Relaxed structures: Im-3m Li(110) on Aem2 Ta3S2(010)

15 cells of Li(110) on 3 of Ta3S2(010), with [1-13] along [001]; the film is strained by +2.1% and −3.6% in the plane and +1.5% along its normal. The learned potential PET-MAD placed the film on the substrate, for up to three pairs of terminations. DFT then relaxed up to 6 Å on each side of the interface, with the rest of the substrate held and the rest of the film rigid, and the same atoms of each slab alone.

The interface (Li75S48Ta72), relaxed in r2SCAN+rVV10:
195
Lattice="5.6194 0 0 0 22.4289 0 0 0 40.32" pbc="T T F"
S 3.409 1.159 6.624
S 0.596 6.31 6.623
S 3.409 8.636 6.624
S 0.596 13.786 6.623
S 3.409 16.112 6.624
S 0.596 21.263 6.623
Ta 1.389 0.734 7.936
S 0.696 3.051 7.91
S 3.504 4.421 7.908
Ta 4.198 6.739 7.937
Ta 1.389 8.211 7.936
S 0.696 10.528 7.91
S 3.504 11.897 7.908
Ta 4.198 14.215 7.937
Ta 1.389 15.687 7.936
S 0.696 18.004 7.91
S 3.504 19.374 7.908
Ta 4.198 21.692 7.937
Ta 4.195 2.107 8.843
Ta 1.388 5.37 8.843
Ta 4.195 9.583 8.843
Ta 1.388 12.846 8.843
Ta 4.195 17.059 8.843
Ta 1.388 20.322 8.843
Ta 2.759 0.037 10.316
Ta 1.304 2.588 10.266
Ta 4.111 4.886 10.266
Ta 5.569 7.438 10.314
Ta 2.759 7.513 10.316
Ta 1.304 10.064 10.266
Ta 4.111 12.363 10.266
Ta 5.569 14.914 10.314
Ta 2.759 14.989 10.316
Ta 1.304 17.54 10.266
Ta 4.111 19.839 10.266
Ta 5.569 22.391 10.314
Ta 4.247 2.099 11.712
Ta 1.437 5.378 11.712
Ta 4.247 9.575 11.712
Ta 1.437 12.854 11.712
Ta 4.247 17.052 11.712
Ta 1.437 20.33 11.712
S 0.707 3.11 12.583
S 3.517 4.367 12.583
S 0.707 10.586 12.583
S 3.517 11.843 12.583
S 0.707 18.062 12.583
S 3.517 19.319 12.583
Ta 1.398 0.782 12.725
Ta 4.208 6.694 12.725
Ta 1.398 8.258 12.725
Ta 4.208 14.171 12.725
Ta 1.398 15.734 12.725
Ta 4.208 21.647 12.725
S 3.506 1.29 13.886
S 0.696 6.187 13.886
S 3.506 8.766 13.886
S 0.696 13.663 13.886
S 3.506 16.242 13.886
S 0.696 21.139 13.886
S 0.696 1.29 15.28
S 3.506 6.187 15.28
S 0.696 8.766 15.28
S 3.506 13.663 15.28
S 0.696 16.242 15.28
S 3.506 21.139 15.28
Ta 4.208 0.782 16.441
Ta 1.398 6.694 16.441
Ta 4.208 8.258 16.441
Ta 1.398 14.171 16.441
Ta 4.208 15.734 16.441
Ta 1.398 21.647 16.441
S 3.517 3.11 16.583
S 0.707 4.367 16.583
S 3.517 10.586 16.583
S 0.707 11.843 16.583
S 3.517 18.062 16.583
S 0.707 19.319 16.583
Ta 1.437 2.099 17.455
Ta 4.247 5.378 17.455
Ta 1.437 9.575 17.455
Ta 4.247 12.854 17.455
Ta 1.437 17.052 17.455
Ta 4.247 20.33 17.455
Ta 5.605 0.031 18.827
Ta 2.799 7.444 18.841
Ta 5.611 7.505 18.839
Ta 2.799 14.923 18.832
Ta 5.609 14.981 18.836
Ta 2.795 22.4 18.832
Ta 4.108 2.643 18.932
Ta 1.292 4.851 18.939
Ta 4.105 10.106 18.935
Ta 1.3 12.317 18.934
Ta 1.29 19.795 18.941
Ta 4.104 17.589 18.951
Ta 1.386 2.133 20.311
Ta 4.211 5.358 20.326
Ta 1.386 9.599 20.308
Ta 4.195 12.815 20.297
Ta 1.391 17.065 20.329
Ta 4.181 20.322 20.333
Ta 4.264 0.771 21.122
Ta 4.28 8.221 21.147
Ta 1.471 14.203 21.142
Ta 4.272 15.68 21.149
Ta 1.453 21.679 21.147
Ta 1.456 6.738 21.186
S 3.464 3.083 21.36
S 0.674 4.417 21.378
S 3.44 10.528 21.375
S 0.632 11.889 21.367
S 3.459 17.992 21.4
S 0.624 19.353 21.358
S 3.465 13.741 22.549
S 0.607 1.149 22.579
S 3.468 6.338 22.624
S 0.638 8.665 22.578
S 0.638 16.097 22.635
S 3.448 21.408 22.654
Li 2.358 19.413 22.997
Li 2.237 11.852 23.248
Li 2.025 2.833 23.314
Li 4.751 4.24 23.275
Li 5.048 10.595 23.26
Li 5.269 20.13 23.513
Li 4.217 17.239 23.677
Li 2.599 8.434 23.811
Li 5.394 14.124 23.808
Li 5.175 7.236 24.094
Li 2.394 15 24.1
Li 4.499 0.731 24.153
Li 1.769 22.229 24.177
Li 2.057 5.562 24.292
Li 1.153 17.384 24.524
Li 2.493 19.785 26.138
Li 0.515 1.981 26.308
Li 3.366 3.345 26.281
Li 1.401 10.876 26.252
Li 4.382 12.441 26.263
Li 4.059 9.422 26.407
Li 0.602 4.916 26.513
Li 4.904 15.507 26.476
Li 5.114 18.505 26.489
Li 0.016 21.392 26.538
Li 3.701 6.434 26.594
Li 1.104 7.863 26.577
Li 1.716 13.83 26.58
Li 3.042 0.406 26.731
Li 2.392 16.778 26.726
Li 4.622 0.905 28.982
Li 1.999 2.401 28.982
Li 4.996 3.896 28.982
Li 2.374 5.391 28.982
Li 5.371 6.886 28.982
Li 2.748 8.382 28.982
Li 0.126 9.877 28.982
Li 3.123 11.372 28.982
Li 0.501 12.868 28.982
Li 3.498 14.363 28.982
Li 0.875 15.858 28.982
Li 3.872 17.353 28.982
Li 1.25 18.849 28.982
Li 4.247 20.344 28.982
Li 1.625 21.839 28.982
Li 3.13 0.149 31.428
Li 0.507 1.644 31.428
Li 3.504 3.139 31.428
Li 0.882 4.635 31.428
Li 3.879 6.13 31.428
Li 1.256 7.625 31.428
Li 4.253 9.12 31.428
Li 1.631 10.616 31.428
Li 4.628 12.111 31.428
Li 2.006 13.606 31.428
Li 5.003 15.101 31.428
Li 2.38 16.597 31.428
Li 5.377 18.092 31.428
Li 2.755 19.587 31.428
Li 0.133 21.082 31.428
Li 4.625 0.902 33.822
Li 2.002 2.397 33.822
Li 4.999 3.892 33.822
Li 2.377 5.388 33.822
Li 5.374 6.883 33.822
Li 2.752 8.378 33.822
Li 0.129 9.873 33.822
Li 3.126 11.369 33.822
Li 0.504 12.864 33.822
Li 3.501 14.359 33.822
Li 0.879 15.854 33.822
Li 3.876 17.35 33.822
Li 1.253 18.845 33.822
Li 4.25 20.34 33.822
Li 1.628 21.836 33.822

The strained slab of Im-3m Li(110) alone (Li75), relaxed in r2SCAN+rVV10:
75
Lattice="5.6194 0 0 0 22.4289 0 0 0 23.04" pbc="T T F"
Li 1.221 0.221 6.684
Li 4.22 1.726 6.68
Li 1.596 3.213 6.69
Li 4.596 4.718 6.688
Li 1.97 6.207 6.69
Li 4.965 7.706 6.685
Li 2.337 9.203 6.689
Li 5.335 10.697 6.689
Li 2.707 12.196 6.688
Li 0.083 13.686 6.683
Li 3.082 15.183 6.694
Li 0.462 16.665 6.729
Li 3.47 18.171 6.68
Li 0.847 19.657 6.677
Li 3.848 21.164 6.673
Li 2.892 0.629 9.079
Li 0.266 2.115 9.082
Li 3.268 3.62 9.081
Li 0.648 5.11 9.085
Li 3.645 6.609 9.083
Li 1.019 8.101 9.084
Li 4.013 9.601 9.082
Li 1.388 11.099 9.082
Li 4.378 12.594 9.081
Li 1.748 14.098 9.079
Li 4.745 15.58 9.094
Li 2.137 17.091 9.078
Li 5.138 18.567 9.085
Li 2.514 20.071 9.069
Li 5.513 21.554 9.077
Li 4.626 0.892 11.528
Li 2.003 2.387 11.528
Li 5 3.882 11.528
Li 2.378 5.377 11.528
Li 5.375 6.873 11.528
Li 2.753 8.368 11.528
Li 0.13 9.863 11.528
Li 3.127 11.358 11.528
Li 0.505 12.854 11.528
Li 3.502 14.349 11.528
Li 0.88 15.844 11.528
Li 3.877 17.34 11.528
Li 1.254 18.835 11.528
Li 4.251 20.33 11.528
Li 1.629 21.825 11.528
Li 3.134 0.135 13.974
Li 0.512 1.63 13.974
Li 3.509 3.126 13.974
Li 0.886 4.621 13.974
Li 3.883 6.116 13.974
Li 1.261 7.611 13.974
Li 4.258 9.107 13.974
Li 1.636 10.602 13.974
Li 4.633 12.097 13.974
Li 2.01 13.592 13.974
Li 5.007 15.088 13.974
Li 2.385 16.583 13.974
Li 5.382 18.078 13.974
Li 2.759 19.573 13.974
Li 0.137 21.069 13.974
Li 4.629 0.888 16.367
Li 2.007 2.383 16.367
Li 5.004 3.879 16.367
Li 2.381 5.374 16.367
Li 5.378 6.869 16.367
Li 2.756 8.364 16.367
Li 0.134 9.86 16.367
Li 3.131 11.355 16.367
Li 0.508 12.85 16.367
Li 3.505 14.345 16.367
Li 0.883 15.841 16.367
Li 3.88 17.336 16.367
Li 1.258 18.831 16.367
Li 4.255 20.326 16.367
Li 1.632 21.822 16.367
